Relaxed point defects in CdMgPtO4 (P1)

Each is one defect in a periodic cell, named by the atoms that it adds and removes. Nearby atoms may have rearranged, and its site needn't be the most stable one. Unless it was free, the lattice is the bulk crystal's, which may come from another functional.

O in place of one Cd atom (Cd15Mg16O65Pt16, charge -1, atomic moments summing to 0.9 μB), loosely relaxed in r2SCAN:
112
Lattice="-6.1953 -6.0535 -8.7494 0.0071 -12.395 0.0032 -6.4021 6.0606 8.7605" pbc="T T T"
Pt -6.235 -10.669 -8.643
O -6.465 -16.88 -6.673
O -6.48 -10.687 -6.646
Mg -7.835 -9.109 -6.482
Mg -7.841 -6.068 -6.492
Mg -7.821 -15.308 -6.428
O -6.532 -13.78 -6.357
Mg -7.825 -12.251 -6.432
O -6.557 -7.598 -6.355
Cd -4.673 -10.787 -5.493
Cd -4.658 -4.525 -5.471
O -7.895 -15.107 -4.38
O -7.941 -12.466 -4.376
O -7.908 -8.952 -4.424
Mg -6.376 -7.597 -4.356
O -7.945 -6.28 -4.398
Mg -6.321 -13.757 -4.336
Pt -3.158 -13.784 -4.313
Pt -9.43 -7.619 -4.293
Pt -3.263 -7.556 -4.31
O -4.71 -12.447 -4.152
O -4.821 -6.267 -4.19
O -4.716 -15.147 -4.121
O -4.693 -8.981 -4.109
Cd -7.953 -10.68 -3.213
Cd -7.959 -4.492 -3.244
O -3.367 -13.916 -2.262
O -3.468 -7.635 -2.255
O -9.707 -13.846 -2.242
O -6.055 -13.832 -2.231
O -9.662 -7.702 -2.231
O -6.102 -7.661 -2.243
Mg -4.808 -6.057 -2.165
Cd -1.571 -3.037 -2.219
Mg -4.712 -12.318 -2.143
Pt -11.022 -9.217 -2.101
Pt -4.786 -9.181 -2.107
Pt -11.027 -3.006 -2.092
Pt -4.767 -2.982 -2.123
O -9.734 -10.796 -1.96
O -6.108 -10.719 -1.962
O -3.405 -4.504 -1.966
O -3.431 -10.701 -1.939
O -9.665 -4.556 -1.888
O -6.152 -4.497 -1.93
Cd -1.564 -7.688 -1.196
Cd -7.859 -1.563 -1.153
Cd -7.842 -7.698 -1.037
O -11.1 -12.068 -0.057
O -11.04 -9.466 -0.059
O -4.825 -9.443 -0.058
O -4.772 -12.069 -0.029
O -11.02 -5.883 0
O -4.802 -5.875 -0.043
O -11.056 -3.277 -0.022
O -4.771 -3.254 -0.048
O -7.932 -12.104 0.129
O -1.645 -12.033 0.127
Pt -9.504 -10.806 0.067
Pt -6.365 -10.792 0.081
Pt -3.19 -10.769 0.096
Pt -0.087 -10.777 0.076
Pt -9.472 -4.576 0.14
Pt -6.354 -4.564 0.123
Pt -3.194 -4.605 0.074
O -1.617 -3.34 0.118
O -7.944 -9.514 0.184
O -1.642 -9.461 0.176
O -7.912 -5.855 0.218
O -1.629 -5.901 0.157
O -7.919 -3.254 0.251
Cd -11.229 -1.407 1.316
Cd -11.149 -7.644 1.385
Cd -4.847 -7.612 1.388
Cd -4.891 -1.412 1.389
O -9.301 -10.809 2.053
O -6.576 -10.822 2.077
O -2.99 -10.818 2.088
O -9.263 -4.578 2.138
O -6.55 -4.568 2.13
O -2.976 -4.633 2.066
Mg -7.961 0.043 2.192
Mg -7.916 -6.173 2.343
Mg -7.941 -9.256 2.351
O -9.314 -7.692 2.434
O -6.643 -7.727 2.387
Mg -7.941 -3 2.375
O -9.389 -1.475 2.444
O -3.024 -7.727 2.455
O -3.058 -1.537 2.454
O -6.671 -1.436 2.503
Cd -4.722 -4.744 3.288
Cd -4.788 1.474 3.29
O -8.451 0.03 4.282
O -8.055 -9.084 4.371
Mg -6.433 -7.747 4.407
O -8.029 -6.403 4.376
O -8.051 -2.736 4.437
Pt -3.253 -7.745 4.46
Mg -6.311 -1.568 4.478
O -4.827 -6.444 4.586
O -4.777 -2.948 4.643
O -4.749 -0.226 4.615
O -4.775 -9.131 4.653
O -7.523 0.103 5.237
Cd -8.074 -4.612 5.527
O -6.213 4.486 6.53
Mg -4.965 -6.297 6.601
O -6.095 -1.634 6.574
Mg -4.84 -0.038 6.623
O -6.23 -4.635 6.779
O -6.181 1.555 6.839

O in place of one Pt atom (Cd16Mg16O65Pt15, charge -2, atomic moments summing to 1.8 μB), loosely relaxed in r2SCAN:
112
Lattice="-6.1953 -6.0535 -8.7494 0.0071 -12.395 0.0032 -6.4021 6.0606 8.7605" pbc="T T T"
O -6.447 -16.889 -6.683
O -6.466 -10.696 -6.687
Mg -7.812 -15.294 -6.477
Mg -7.827 -6.079 -6.48
O -6.54 -13.769 -6.357
Mg -7.843 -12.254 -6.43
Mg -7.846 -9.125 -6.444
O -6.556 -7.609 -6.387
Cd -4.66 -10.793 -5.468
Cd -4.677 -4.577 -5.475
O -7.929 -15.138 -4.427
O -7.962 -12.467 -4.367
O -7.925 -8.947 -4.411
Mg -6.327 -7.619 -4.373
O -7.95 -6.279 -4.401
Mg -6.341 -13.775 -4.344
Pt -3.166 -13.813 -4.31
Pt -3.158 -7.63 -4.336
O -4.701 -12.503 -4.173
O -4.707 -8.974 -4.202
O -4.706 -6.298 -4.199
O -4.718 -15.179 -4.128
Cd -7.937 -4.486 -3.219
Cd -7.895 -10.674 -3.138
O -6.09 -13.895 -2.256
O -3.416 -13.91 -2.283
O -6.045 -7.682 -2.277
O -3.364 -7.632 -2.296
O -9.713 -13.903 -2.249
O -6.011 -10.684 -2.178
Pt -4.713 -9.204 -2.169
O -9.706 -7.696 -2.249
Mg -4.762 -6.133 -2.183
Mg -4.812 -12.271 -2.122
Pt -4.777 -3.011 -2.13
O -3.37 -10.737 -2.009
O -9.748 -4.563 -1.986
O -6.118 -4.546 -1.981
O -3.432 -4.55 -1.964
O -9.733 -10.754 -1.927
Cd -7.795 -7.874 -1.144
Cd -1.568 -7.752 -1.13
Cd -1.605 -1.531 -1.111
Cd -7.847 -1.435 -1.063
O -4.485 -12.226 -0.159
O -4.484 -9.329 -0.198
O -11.102 -12.136 -0.066
O -11.121 -9.448 -0.08
O -11.096 -5.904 -0.07
O -4.784 -5.906 -0.051
O -11.086 -3.297 -0.078
O -4.792 -3.29 -0.065
Pt -3.144 -10.795 0.013
Pt -9.529 -10.812 0.114
Pt -0.056 -10.812 0.066
O -7.938 -5.917 0.106
Pt -9.504 -4.627 0.052
Pt -6.368 -4.621 0.065
Pt -3.213 -4.614 0.072
Pt -0.076 -4.616 0.064
O -7.944 -3.332 0.141
O -1.587 -12.131 0.155
O -1.565 -9.466 0.181
O -1.645 -5.899 0.15
O -1.645 -3.323 0.176
O -8.181 -12.195 0.26
O -8.306 -9.333 0.282
Cd -4.871 -7.763 1.291
Cd -11.169 -7.645 1.346
Cd -11.177 -1.442 1.346
Cd -4.878 -1.291 1.309
O -6.239 -10.397 1.37
O -2.929 -10.82 2.01
O -9.294 -4.655 2.04
O -9.285 -10.836 2.11
O -6.579 -4.655 2.064
O -2.992 -4.637 2.059
Mg -8.043 -9.202 2.276
Mg -7.939 -6.214 2.283
Mg -7.938 -3.087 2.274
O -6.655 -1.55 2.339
Mg -8.043 -0.092 2.261
O -6.65 -7.758 2.36
O -3.054 -7.717 2.444
O -9.369 -1.607 2.423
O -3.056 -1.543 2.444
O -9.37 -7.679 2.456
O -6.559 1.435 2.548
Cd -4.765 -4.742 3.251
Cd -4.454 1.463 3.426
O -8.025 -9.078 4.325
O -8.011 -2.886 4.306
O -8.041 -0.245 4.34
Mg -6.444 -7.751 4.383
Pt -3.266 -7.748 4.446
O -8.038 -6.439 4.352
Mg -6.437 -1.552 4.361
Pt -3.258 -1.579 4.443
O -4.819 -9.118 4.624
O -4.825 -6.433 4.581
O -4.799 -2.948 4.611
O -4.82 -0.266 4.576
Cd -8.027 -4.634 5.488
Cd -8.077 1.551 5.482
O -6.197 -7.836 6.502
O -6.185 -1.635 6.474
Mg -4.883 -6.275 6.593
Pt -4.869 -3.154 6.62
Mg -4.893 -0.087 6.578
Pt -4.888 3.041 6.619
O -6.222 -4.677 6.774
O -6.246 1.518 6.767

O in place of one Pt atom (Cd16Mg16O65Pt15, charge -4), loosely relaxed in r2SCAN:
112
Lattice="-6.1953 -6.0535 -8.7494 0.0071 -12.395 0.0032 -6.4021 6.0606 8.7605" pbc="T T T"
O -6.436 -16.851 -6.677
O -6.483 -10.67 -6.705
Mg -7.819 -15.269 -6.48
Mg -7.816 -6.06 -6.483
O -6.543 -13.738 -6.38
Mg -7.854 -12.227 -6.448
O -6.533 -7.592 -6.404
Cd -4.682 -10.768 -5.483
Cd -4.664 -4.609 -5.468
O -7.933 -15.102 -4.433
Mg -6.345 -13.749 -4.369
O -7.963 -12.431 -4.39
O -7.925 -8.951 -4.441
Mg -6.333 -7.632 -4.376
O -7.924 -6.275 -4.408
Pt -3.177 -13.808 -4.349
Pt -3.172 -7.661 -4.297
O -4.729 -15.18 -4.167
O -4.716 -12.493 -4.215
O -4.746 -8.994 -4.186
O -4.72 -6.318 -4.179
Cd -7.96 -4.471 -3.256
Cd -7.89 -10.65 -3.119
O -9.719 -13.868 -2.261
O -6.084 -13.902 -2.293
O -3.42 -13.936 -2.343
O -9.683 -7.673 -2.251
O -6.077 -7.707 -2.262
Mg -4.783 -12.294 -2.162
O -6.007 -10.75 -2.181
Pt -4.736 -9.236 -2.154
O -3.403 -7.655 -2.248
Mg -4.786 -6.15 -2.174
Pt -4.778 -3.026 -2.162
O -3.362 -10.736 -2.02
O -6.137 -4.551 -2
O -3.431 -4.564 -1.997
O -9.744 -4.525 -1.987
O -9.743 -10.742 -1.937
Cd -1.563 -7.723 -1.155
Cd -7.803 -7.941 -1.067
Cd -1.657 -1.481 -1.113
Cd -7.818 -1.418 -1.088
O -4.202 -12.422 -0.273
O -4.55 -9.424 -0.175
O -11.16 -12.112 -0.079
O -11.093 -9.384 -0.088
O -11.103 -5.878 -0.077
O -4.789 -5.906 -0.063
O -11.094 -3.268 -0.073
O -4.803 -3.289 -0.098
Pt -3.114 -10.809 0.005
Pt -9.505 -4.607 0.047
Pt -3.224 -4.6 0.043
Pt -0.085 -4.59 0.047
Pt -9.549 -10.828 0.122
Pt -0.045 -10.751 0.07
O -7.953 -5.91 0.1
O -1.646 -5.882 0.133
Pt -6.376 -4.616 0.05
O -7.943 -3.322 0.14
O -1.658 -3.299 0.148
O -1.53 -12.091 0.151
O -1.587 -9.405 0.196
O -8.171 -9.441 0.307
O -8.399 0.005 0.307
Cd -4.875 -7.839 1.25
Cd -11.147 -7.634 1.351
Cd -11.11 -1.381 1.356
Cd -4.975 -1.029 1.38
O -6.074 1.14 1.654
O -2.898 -10.811 2.011
O -9.303 -4.657 2.038
O -6.59 -4.665 2.049
O -3.003 -4.614 2.035
O -9.32 -10.853 2.105
Mg -7.932 -9.282 2.274
Mg -7.933 -6.23 2.256
Mg -7.946 -3.09 2.293
Mg -1.666 -3.036 2.277
Mg -7.896 -0.015 2.268
O -9.332 -7.711 2.42
O -6.624 -7.731 2.354
O -3.061 -7.69 2.432
O -6.646 -1.635 2.41
O -3.071 -1.507 2.432
O -9.341 -1.592 2.481
O -6.781 1.597 2.955
Cd -4.777 -4.704 3.23
Cd -4.577 1.52 3.322
O -8.047 -6.43 4.323
O -8.018 -2.907 4.34
O -8.043 -9.024 4.351
Mg -6.443 -7.742 4.365
Pt -3.275 -7.714 4.438
Pt -3.248 -1.558 4.432
Mg -6.428 -1.548 4.383
O -8.064 -0.313 4.414
O -4.81 -9.079 4.626
O -4.836 -6.397 4.575
O -4.789 -2.928 4.61
O -4.785 -0.233 4.566
Cd -8.049 1.554 5.4
Cd -8.022 -4.659 5.495
O -6.217 -7.807 6.497
O -6.165 -1.599 6.478
Mg -4.893 -6.25 6.592
Pt -4.849 -3.126 6.62
Mg -4.875 -0.054 6.559
Pt -4.892 3.076 6.615
O -6.221 -4.635 6.777
O -6.245 1.544 6.755

O in place of one Pt atom (Cd16Mg16O65Pt15, charge -6), loosely relaxed in r2SCAN:
112
Lattice="-6.1953 -6.0535 -8.7494 0.0071 -12.395 0.0032 -6.4021 6.0606 8.7605" pbc="T T T"
Pt -6.248 -10.619 -8.664
O -6.486 -16.859 -6.658
O -6.448 -10.604 -6.669
Mg -7.787 -15.256 -6.411
O -6.474 -13.721 -6.397
Mg -7.76 -12.172 -6.398
Mg -7.824 -9.057 -6.421
Mg -7.855 -6.018 -6.425
O -6.531 -7.541 -6.329
Cd -4.627 -10.698 -5.445
Cd -4.695 -4.502 -5.357
O -7.819 -15.048 -4.401
O -7.905 -12.376 -4.358
O -7.943 -8.914 -4.379
O -7.961 -6.248 -4.36
Pt -9.362 -13.762 -4.28
Mg -6.22 -13.694 -4.331
Mg -6.374 -7.571 -4.282
O -4.875 -12.284 -4.172
Pt -3.212 -7.628 -4.201
O -4.798 -8.928 -4.06
O -4.763 -6.283 -4.1
O -4.965 -2.854 -4.05
Cd -7.929 -4.408 -3.248
Cd -7.927 -10.632 -3.095
Mg -4.673 -12.278 -2.258
O -9.674 -13.863 -2.249
O -6.064 -13.806 -2.229
O -9.706 -7.699 -2.222
O -3.446 -7.542 -2.154
O -6.191 -7.655 -2.078
Mg -4.868 -6.072 -2.1
Pt -4.785 -2.93 -2.101
O -9.848 -10.814 -1.981
O -6.031 -10.678 -2.004
Pt -4.767 -9.113 -2.035
O -9.7 -4.527 -1.955
O -6.152 -4.475 -1.965
O -3.482 -1.448 -2.031
O -3.377 -10.62 -1.915
O -3.466 -4.496 -1.903
Cd -1.581 -1.5 -1.2
Cd -1.58 -7.71 -1.088
Cd -7.748 -1.298 -1.031
Cd -7.986 -7.863 -0.727
O -11.373 -12.158 -0.114
O -4.644 -12.057 -0.083
Pt -6.404 -11.07 -0.055
O -11.159 -9.436 -0.093
O -4.433 -9.168 -0.06
O -11.089 -3.244 -0.056
O -8.032 -9.942 0.013
O -11.075 -5.849 -0.021
O -4.773 -5.793 -0.009
O -4.734 -3.188 0.022
Pt -9.711 -11.001 0.083
Pt -0.153 -10.759 0.077
Pt -3.174 -10.706 0.117
O -7.873 -5.761 0.062
Pt -9.479 -4.56 0.077
Pt -6.351 -4.494 0.079
Pt -3.19 -4.527 0.12
O -1.673 -12.099 0.197
O -1.633 -5.845 0.176
O -7.938 -3.237 0.192
O -1.613 -3.247 0.203
O -1.626 -9.387 0.268
O -8.902 -0.358 0.424
O -8.992 -7.794 1.365
Cd -4.747 -7.548 1.396
Cd -11.114 -1.374 1.38
Cd -4.918 -1.289 1.376
Cd -10.983 -7.631 1.64
O -6.693 1.231 1.91
O -9.443 -10.928 2.058
O -3.037 -10.76 2.13
Mg -7.935 -9.409 2.118
O -9.271 -4.69 2.058
O -6.555 -4.633 2.05
O -2.986 -4.571 2.115
O -6.58 -7.891 2.243
Mg -7.885 -6.314 2.224
Mg -8.09 -0.151 2.3
Mg -7.95 -3.145 2.396
O -6.679 -1.63 2.435
O -2.927 -7.641 2.47
O -3.063 -1.486 2.464
O -9.42 -1.722 2.608
Cd -4.986 1.533 3.194
Cd -4.817 -4.729 3.304
O -8.38 -9.187 4.082
O -7.591 -6.269 4.148
O -6.932 2.656 4.193
Mg -6.43 -7.806 4.288
Mg -6.473 -1.533 4.433
O -8.095 -0.256 4.404
O -4.758 -6.472 4.536
O -8.063 -2.885 4.471
Pt -3.282 -1.528 4.472
O -4.578 -9.146 4.631
O -4.829 -2.9 4.619
O -4.835 -0.196 4.581
Cd -8.188 -4.827 5.423
Cd -8.144 1.535 5.599
O -6.189 -7.866 6.416
Mg -4.98 -6.276 6.518
O -6.187 -1.577 6.532
Pt -4.917 -3.143 6.631
Mg -4.865 -0.046 6.607
Pt -4.83 3.064 6.607
O -6.325 -4.62 6.782
O -6.212 1.542 6.804

O in place of one Pt atom (Cd16Mg16O65Pt15, charge -1, atomic moments summing to 2.7 μB), loosely relaxed in r2SCAN:
112
Lattice="-6.1953 -6.0535 -8.7494 0.0071 -12.395 0.0032 -6.4021 6.0606 8.7605" pbc="T T T"
O -6.457 -16.881 -6.678
O -6.461 -10.687 -6.675
Mg -7.816 -15.293 -6.461
Mg -7.824 -6.07 -6.46
O -6.546 -13.769 -6.357
Mg -7.838 -12.245 -6.42
Mg -7.838 -9.12 -6.43
O -6.551 -7.6 -6.368
Cd -4.656 -10.782 -5.465
Cd -4.686 -4.586 -5.465
O -7.927 -15.131 -4.416
O -7.958 -12.466 -4.356
O -7.929 -8.936 -4.394
Mg -6.333 -7.609 -4.351
O -7.948 -6.272 -4.389
Mg -6.337 -13.777 -4.344
Pt -3.157 -13.82 -4.313
Pt -3.157 -7.621 -4.312
O -4.689 -12.506 -4.182
O -4.712 -6.299 -4.175
O -4.713 -15.182 -4.124
O -4.7 -8.978 -4.145
Cd -7.946 -4.481 -3.214
Cd -7.908 -10.67 -3.136
O -9.719 -13.897 -2.251
O -6.074 -13.88 -2.25
O -3.403 -13.914 -2.282
O -3.371 -7.637 -2.264
Mg -4.782 -12.287 -2.154
O -5.992 -10.684 -2.183
O -9.705 -7.684 -2.246
O -6.051 -7.695 -2.239
Mg -4.771 -6.127 -2.166
Pt -4.714 -9.208 -2.135
Pt -4.773 -3.009 -2.126
O -3.363 -10.738 -1.999
O -9.748 -4.553 -1.974
O -3.437 -4.55 -1.952
O -6.122 -4.536 -1.97
O -9.736 -10.754 -1.92
Cd -7.821 -7.857 -1.107
Cd -1.547 -7.728 -1.123
Cd -7.85 -1.475 -1.098
Cd -1.59 -1.538 -1.107
O -4.402 -12.269 -0.153
O -4.475 -9.349 -0.173
O -11.12 -12.119 -0.055
O -11.108 -9.446 -0.069
O -11.094 -5.892 -0.064
O -11.087 -3.286 -0.075
O -4.791 -3.286 -0.06
Pt -3.145 -10.798 0.023
O -4.783 -5.898 -0.043
Pt -9.534 -10.818 0.119
Pt -0.06 -10.798 0.073
O -7.94 -5.906 0.12
Pt -9.506 -4.616 0.063
Pt -6.369 -4.614 0.077
Pt -3.21 -4.607 0.084
Pt -0.074 -4.608 0.076
O -1.594 -12.111 0.153
O -1.593 -9.465 0.18
O -1.644 -5.89 0.162
O -7.943 -3.323 0.156
O -1.646 -3.316 0.189
O -8.225 -9.406 0.279
O -8.257 0.148 0.253
O -6.274 -10.852 0.894
Cd -4.862 -7.698 1.328
Cd -4.866 -1.357 1.334
Cd -11.175 -7.626 1.356
Cd -11.177 -1.438 1.354
O -2.956 -10.817 2.018
O -9.291 -10.841 2.116
O -9.292 -4.645 2.051
O -6.576 -4.647 2.076
O -2.989 -4.629 2.07
O -6.525 -10.852 2.193
Mg -8.048 -9.2 2.279
O -6.656 -7.768 2.348
Mg -7.938 -6.209 2.288
Mg -7.94 -3.079 2.287
O -6.661 -1.527 2.34
Mg -8.057 -0.09 2.273
O -3.045 -7.715 2.447
O -9.367 -7.684 2.45
O -9.376 -1.601 2.45
O -3.047 -1.533 2.451
Cd -4.761 -4.728 3.265
Cd -4.55 1.48 3.381
O -8.013 -9.094 4.315
O -8.008 -2.872 4.323
O -8.043 -0.228 4.338
Mg -6.442 -7.752 4.379
Pt -3.267 -7.745 4.449
O -8.034 -6.444 4.351
Pt -3.259 -1.562 4.448
Mg -6.438 -1.541 4.369
O -4.824 -9.117 4.621
O -4.828 -6.432 4.577
O -4.801 -2.932 4.619
O -4.829 -0.242 4.566
Cd -8.016 -4.636 5.477
Cd -8.083 1.559 5.507
O -6.197 -7.83 6.501
O -6.175 -1.624 6.48
Mg -4.89 -6.268 6.59
Pt -4.866 -3.145 6.627
Mg -4.89 -0.072 6.578
Pt -4.89 3.046 6.619
O -6.222 -4.663 6.783
O -6.248 1.525 6.778

O in place of one Pt atom (Cd16Mg16O65Pt15, charge -3, atomic moments summing to 0.9 μB), loosely relaxed in r2SCAN:
112
Lattice="-6.1953 -6.0535 -8.7494 0.0071 -12.395 0.0032 -6.4021 6.0606 8.7605" pbc="T T T"
Pt -6.237 -16.82 -8.671
O -6.454 -16.859 -6.672
O -6.478 -10.679 -6.694
Mg -7.826 -15.275 -6.477
Mg -7.861 -9.103 -6.455
Mg -7.829 -6.068 -6.481
O -6.551 -13.747 -6.365
Mg -7.855 -12.235 -6.434
O -6.552 -7.598 -6.391
Cd -4.674 -10.774 -5.474
Cd -4.68 -4.602 -5.478
O -7.937 -15.117 -4.427
Mg -6.345 -13.761 -4.356
O -7.969 -12.444 -4.369
O -7.938 -8.945 -4.421
Mg -6.338 -7.625 -4.367
O -7.939 -6.269 -4.409
Pt -3.165 -13.82 -4.344
Pt -3.169 -7.639 -4.312
O -4.722 -15.185 -4.154
O -4.701 -12.507 -4.208
O -4.73 -8.977 -4.196
O -4.721 -6.307 -4.184
Cd -7.953 -4.479 -3.237
Cd -7.882 -10.653 -3.112
O -6.082 -13.893 -2.279
O -3.406 -13.939 -2.335
O -6.072 -7.698 -2.261
O -3.387 -7.631 -2.27
O -9.716 -13.884 -2.249
Mg -4.777 -12.284 -2.16
O -5.994 -10.728 -2.174
Pt -4.722 -9.213 -2.16
O -9.688 -7.673 -2.25
Mg -4.785 -6.143 -2.173
Pt -4.78 -3.018 -2.154
O -3.355 -10.727 -2.014
O -3.44 -4.557 -1.976
O -9.748 -4.536 -1.984
O -6.134 -4.542 -1.984
O -9.728 -10.741 -1.921
Cd -1.565 -7.735 -1.152
Cd -7.803 -7.927 -1.077
Cd -1.642 -1.492 -1.101
Cd -7.829 -1.418 -1.08
O -4.259 -12.381 -0.256
O -4.528 -9.393 -0.18
O -11.132 -12.114 -0.061
O -11.091 -9.401 -0.078
O -11.102 -5.883 -0.073
O -4.792 -5.899 -0.053
O -11.095 -3.276 -0.077
O -4.801 -3.282 -0.083
Pt -3.115 -10.799 0.008
Pt -9.529 -10.813 0.128
O -7.949 -5.906 0.103
O -1.65 -5.885 0.141
Pt -9.509 -4.609 0.053
Pt -6.377 -4.614 0.062
Pt -3.221 -4.604 0.061
Pt -0.085 -4.599 0.059
O -7.946 -3.316 0.144
O -1.539 -12.101 0.158
O -1.575 -9.418 0.197
O -1.657 -3.308 0.163
O -8.131 -9.451 0.301
O -8.253 0.123 0.292
Cd -4.875 -7.789 1.261
Cd -4.936 -1.201 1.31
O -6.138 -11.2 1.42
Cd -11.169 -7.624 1.355
Cd -11.153 -1.405 1.356
O -2.936 -10.82 2.013
O -9.302 -4.651 2.041
O -3.003 -4.621 2.05
O -9.3 -10.844 2.12
O -6.587 -4.653 2.062
Mg -7.98 -9.219 2.265
Mg -7.936 -6.215 2.271
Mg -7.946 -3.086 2.292
Mg -7.979 -0.073 2.282
O -9.347 -7.691 2.42
O -6.63 -7.729 2.363
O -3.067 -7.699 2.443
O -6.646 -1.597 2.387
O -3.076 -1.523 2.435
O -9.361 -1.6 2.455
O -6.715 1.569 2.657
Cd -4.773 -4.718 3.248
Cd -4.56 1.508 3.338
O -8.024 -9.063 4.328
O -8.047 -6.435 4.337
O -8.021 -2.893 4.333
Mg -6.444 -7.737 4.378
Pt -3.274 -7.726 4.446
Mg -6.432 -1.552 4.381
Pt -3.255 -1.555 4.435
O -8.052 -0.273 4.386
O -4.822 -9.099 4.623
O -4.832 -6.407 4.591
O -4.792 -2.929 4.615
O -4.81 -0.225 4.557
Cd -8.006 -4.648 5.498
Cd -8.077 1.558 5.457
O -6.212 -7.817 6.507
O -6.167 -1.61 6.479
Mg -4.885 -6.257 6.609
Pt -4.852 -3.13 6.626
Mg -4.881 -0.062 6.564
Pt -4.894 3.064 6.617
O -6.21 -4.647 6.788
O -6.249 1.536 6.762

O in place of one Pt atom (Cd16Mg16O65Pt15, charge -5, atomic moments summing to 0.9 μB), loosely relaxed in r2SCAN:
112
Lattice="-6.1953 -6.0535 -8.7494 0.0071 -12.395 0.0032 -6.4021 6.0606 8.7605" pbc="T T T"
Pt -6.227 -10.627 -8.674
O -6.462 -16.864 -6.671
O -6.421 -10.625 -6.688
Mg -7.783 -15.257 -6.414
O -6.479 -13.73 -6.379
Mg -7.763 -12.191 -6.412
Mg -7.781 -9.068 -6.432
Mg -7.811 -6.036 -6.433
O -6.493 -7.555 -6.337
Cd -4.589 -10.728 -5.454
Cd -4.7 -4.501 -5.348
O -7.9 -15.057 -4.402
O -7.98 -12.414 -4.365
O -7.906 -8.939 -4.382
O -7.919 -6.266 -4.364
Mg -6.286 -13.692 -4.312
Pt -9.436 -7.599 -4.287
Mg -6.335 -7.592 -4.295
Pt -3.182 -7.641 -4.234
O -5.098 -12.167 -4.092
O -4.758 -8.942 -4.061
O -4.73 -6.294 -4.113
O -5.041 -2.854 -4.046
Cd -7.91 -4.428 -3.255
Cd -7.827 -10.671 -3.108
O -9.712 -13.868 -2.283
O -6.075 -13.805 -2.198
Mg -4.699 -12.259 -2.21
O -9.683 -7.703 -2.235
O -3.41 -7.545 -2.189
O -6.154 -7.661 -2.082
Mg -4.859 -6.081 -2.11
Pt -4.8 -2.93 -2.103
O -3.502 -1.439 -2.071
O -9.795 -10.802 -1.998
Pt -4.728 -9.113 -2.026
O -9.699 -4.519 -1.975
O -6.15 -4.481 -1.955
O -6.018 -10.665 -1.873
O -3.347 -10.627 -1.908
O -3.482 -4.503 -1.919
Cd -1.612 -1.502 -1.218
Cd -1.559 -7.745 -1.097
Cd -7.809 -1.392 -1.074
Cd -7.971 -7.839 -0.787
O -11.316 -12.159 -0.122
O -11.131 -9.446 -0.106
O -4.346 -9.114 -0.058
O -11.062 -3.249 -0.072
O -4.64 -12.018 -0.012
O -8.01 -9.888 0.025
O -11.059 -5.857 -0.034
O -4.763 -5.816 -0.008
O -4.721 -3.205 0.015
Pt -9.675 -10.986 0.058
Pt -6.374 -10.993 0.073
Pt -0.117 -10.772 0.067
Pt -3.139 -10.698 0.121
O -1.612 -5.853 0.145
O -7.862 -5.78 0.066
Pt -9.468 -4.569 0.062
Pt -6.336 -4.519 0.084
Pt -3.179 -4.542 0.104
O -1.65 -12.107 0.198
O -7.921 -3.259 0.192
O -1.601 -3.263 0.177
O -1.581 -9.398 0.267
O -8.815 -0.319 0.385
O -9.01 -7.759 1.327
Cd -4.82 -7.565 1.395
Cd -11.088 -1.372 1.364
Cd -4.865 -1.325 1.359
Cd -11.012 -7.637 1.602
O -9.448 -10.93 2.037
Mg -7.986 -9.349 2.01
O -9.255 -4.683 2.046
O -2.978 -10.766 2.131
O -6.542 -4.672 2.071
O -2.938 -4.577 2.091
O -6.719 1.379 2.083
Mg -7.921 -6.321 2.24
Mg -8.05 -0.128 2.266
O -6.606 -7.938 2.353
O -2.968 -7.647 2.438
Mg -7.92 -3.138 2.367
O -6.644 -1.613 2.395
O -3.021 -1.502 2.459
O -9.381 -1.713 2.565
Cd -4.876 1.497 3.184
Cd -4.746 -4.675 3.264
O -8.775 -9.347 3.952
O -7.803 -6.377 4.185
Mg -6.384 -7.669 4.329
O -8.046 -0.271 4.348
Pt -3.246 -7.716 4.434
O -8.027 -2.888 4.435
Mg -6.428 -1.551 4.397
O -4.796 -6.406 4.531
O -4.771 -9.128 4.601
O -4.799 -2.899 4.606
O -4.793 -0.207 4.569
O -7.642 3.125 4.674
Cd -8.137 -4.801 5.411
Cd -8.081 1.264 5.764
O -6.179 -7.832 6.454
Mg -4.945 -6.254 6.534
O -6.169 -1.581 6.506
Pt -4.885 -3.145 6.62
Mg -4.827 -0.064 6.598
Pt -4.851 3.063 6.598
O -6.292 -4.623 6.77
O -6.172 1.51 6.789
